Relaxed structures: Pnnm CaBr2(010) on Fm-3m K2S(111)

4 cells of CaBr2(010) on 5 of K2S(111), with [001] along [1-21]; the film is strained by +4.1% and −1.3% in the plane and −1.4% along its normal. The learned potential PET-MAD placed the film on the substrate, for up to three pairs of terminations. DFT then relaxed up to 6 Å on each side of the interface, with the rest of the substrate held and the rest of the film rigid, and the same atoms of each slab alone.

The interface (48 Br, 24 Ca, 50 K and 25 S atoms), relaxed in r2SCAN+rVV10:
147
Lattice="0 9.0208 0 -13.0204 -4.5104 0 0 0 56" pbc="T T F"
K -10.413 -3.002 7.203
K -13.017 1.509 7.203
K -7.809 1.509 7.203
K -2.6 1.509 7.203
K -5.205 6.019 7.203
S -13.014 -1.498 8.255
S -7.806 -1.498 8.255
S -10.41 3.012 8.255
S -5.202 3.012 8.255
S -2.598 7.523 8.255
K -13.01 -4.501 9.335
K -10.406 0.009 9.335
K -5.197 0.009 9.335
K -7.801 4.52 9.335
K -2.593 4.52 9.335
K -7.817 -1.505 11.455
K -10.421 3.005 11.455
K -5.213 3.005 11.455
K -0.004 3.005 11.455
K -2.608 7.516 11.455
S -10.416 0 12.497
S -5.208 0 12.497
S 0 0 12.497
S -7.812 4.51 12.497
S -2.604 4.51 12.497
K -10.416 -3.007 13.56
K -7.812 1.503 13.56
K -2.604 1.504 13.56
K -5.208 6.014 13.56
K 0 6.014 13.56
K -10.416 0 15.686
K -5.208 0 15.686
K 0 0 15.686
K -7.812 4.51 15.686
K -2.604 4.51 15.686
S -10.416 -3.007 16.75
S -7.812 1.503 16.75
S -2.604 1.504 16.75
S -5.208 6.014 16.75
S 0 6.014 16.75
K -7.812 -1.503 17.813
K -10.416 3.007 17.813
K -5.208 3.007 17.813
K 0 3.007 17.813
K -2.604 7.517 17.813
K -10.416 -3.007 19.939
K -7.812 1.503 19.939
K -2.604 1.504 19.939
K -5.208 6.014 19.939
K 0 6.014 19.939
S -7.812 -1.503 21.002
S -10.416 3.007 21.002
S -5.208 3.007 21.002
S 0 3.007 21.002
S -2.604 7.517 21.002
K -10.41 0 22.078
K -5.209 0.001 22.071
K -0.004 0 22.085
K -7.814 4.512 22.104
K -2.596 4.508 22.1
K -13.011 -1.516 24.217
K -7.809 -1.508 24.214
K -10.411 3.031 24.221
K -5.2 3.017 24.223
K -2.603 7.527 24.21
S -5.201 0.008 25.24
S -10.377 0 25.259
S -0.03 0.005 25.303
S -2.574 4.503 25.341
S -7.826 4.525 25.376
K -12.962 1.509 26.259
K -7.777 1.516 26.32
K -5.179 6.041 26.311
K -10.471 -2.972 26.41
K -2.644 1.519 26.393
Br -12.415 -2.46 29.219
Br -5.845 1.981 29.237
Br -12.193 1.981 29.435
Br -5.639 6.539 29.512
Ca -6.998 4.255 30.507
Ca -0.463 8.775 30.517
Ca -6.99 -0.242 30.601
Ca -0.539 4.27 30.564
Br -8.719 -2.511 31.478
Br -2.193 1.981 31.524
Br -2.163 6.551 31.54
Br -8.661 2.016 31.558
Br -11.877 -0.263 32.849
Br -5.364 4.247 32.841
Br -11.868 4.278 32.843
Br -5.38 -0.235 32.907
Ca -10.311 -2.502 33.889
Ca -10.332 2.006 33.888
Ca -3.805 2.01 33.904
Ca -3.819 6.513 33.888
Br -8.88 -0.248 35.055
Br -2.37 -0.248 35.055
Br -8.88 4.262 35.055
Br -2.37 4.262 35.055
Br -12.136 -2.504 36.108
Br -12.136 2.006 36.108
Br -5.626 2.006 36.108
Br -5.626 6.517 36.108
Ca -7.067 -0.247 37.282
Ca -7.067 4.263 37.282
Ca -0.557 4.263 37.282
Ca -0.557 8.774 37.282
Br -8.511 -2.5 38.453
Br -8.511 2.011 38.453
Br -2.001 2.011 38.453
Br -2.001 6.521 38.453
Br -11.766 -0.244 39.512
Br -5.256 -0.244 39.512
Br -11.766 4.266 39.512
Br -5.256 4.266 39.512
Ca -10.322 -2.501 40.686
Ca -10.322 2.009 40.686
Ca -3.812 2.009 40.686
Ca -3.812 6.52 40.686
Br -8.88 -0.248 41.858
Br -2.37 -0.248 41.858
Br -8.88 4.262 41.858
Br -2.37 4.262 41.858
Br -12.136 -2.504 42.912
Br -12.136 2.006 42.912
Br -5.626 2.006 42.912
Br -5.626 6.517 42.912
Ca -7.062 -0.248 44.073
Ca -7.062 4.262 44.073
Ca -0.552 4.262 44.073
Ca -0.552 8.772 44.073
Br -8.608 -2.504 45.111
Br -8.608 2.007 45.111
Br -2.098 2.007 45.111
Br -2.098 6.517 45.111
Br -11.931 -0.253 46.422
Br -5.421 -0.253 46.422
Br -11.931 4.258 46.422
Br -5.421 4.258 46.422
Ca -10.249 -2.509 47.414
Ca -10.249 2.001 47.414
Ca -3.739 2.001 47.414
Ca -3.739 6.512 47.414
Br -9.096 -0.253 48.705
Br -2.586 -0.253 48.705
Br -9.096 4.257 48.705
Br -2.586 4.257 48.705

The strained slab of Pnnm CaBr2(010) alone (48 Br and 24 Ca atoms), relaxed in r2SCAN+rVV10:
72
Lattice="0 9.0208 0 -13.0204 -4.5104 0 0 0 33.6" pbc="T T F"
Br -12.291 -2.508 7.077
Br -12.289 2.004 7.081
Br -5.781 2.003 7.076
Br -5.782 6.515 7.076
Ca -6.937 -0.252 8.368
Ca -6.936 4.258 8.369
Ca -0.425 4.258 8.369
Ca -0.427 8.768 8.369
Br -8.621 -2.506 9.359
Br -8.62 2.005 9.361
Br -2.112 2.004 9.358
Br -2.112 6.514 9.357
Br -11.802 -0.246 10.671
Br -5.293 -0.246 10.67
Br -11.803 4.265 10.671
Br -5.292 4.265 10.671
Ca -10.265 -2.501 11.712
Ca -10.266 2.01 11.712
Ca -3.755 2.01 11.712
Ca -3.756 6.52 11.712
Br -8.826 -0.246 12.873
Br -2.316 -0.246 12.873
Br -8.826 4.264 12.873
Br -2.316 4.264 12.873
Br -12.082 -2.502 13.927
Br -12.082 2.008 13.927
Br -5.572 2.008 13.927
Br -5.572 6.519 13.927
Ca -7.013 -0.245 15.1
Ca -7.013 4.265 15.1
Ca -0.503 4.265 15.1
Ca -0.503 8.776 15.1
Br -8.457 -2.498 16.272
Br -8.457 2.013 16.272
Br -1.947 2.013 16.272
Br -1.947 6.523 16.272
Br -11.712 -0.242 17.331
Br -5.202 -0.242 17.331
Br -11.712 4.268 17.331
Br -5.202 4.268 17.331
Ca -10.268 -2.499 18.504
Ca -10.268 2.011 18.504
Ca -3.758 2.011 18.504
Ca -3.758 6.522 18.504
Br -8.826 -0.246 19.677
Br -2.316 -0.246 19.677
Br -8.826 4.264 19.677
Br -2.316 4.264 19.677
Br -12.082 -2.502 20.73
Br -12.082 2.008 20.73
Br -5.572 2.008 20.73
Br -5.572 6.519 20.73
Ca -7.008 -0.247 21.891
Ca -7.008 4.264 21.891
Ca -0.498 4.264 21.891
Ca -0.498 8.774 21.891
Br -8.554 -2.502 22.93
Br -8.554 2.009 22.93
Br -2.044 2.009 22.93
Br -2.044 6.519 22.93
Br -11.877 -0.251 24.24
Br -5.367 -0.251 24.24
Br -11.877 4.26 24.24
Br -5.367 4.26 24.24
Ca -10.195 -2.507 25.233
Ca -10.195 2.003 25.233
Ca -3.685 2.003 25.233
Ca -3.685 6.514 25.233
Br -9.042 -0.251 26.524
Br -2.532 -0.251 26.524
Br -9.042 4.259 26.524
Br -2.532 4.259 26.524
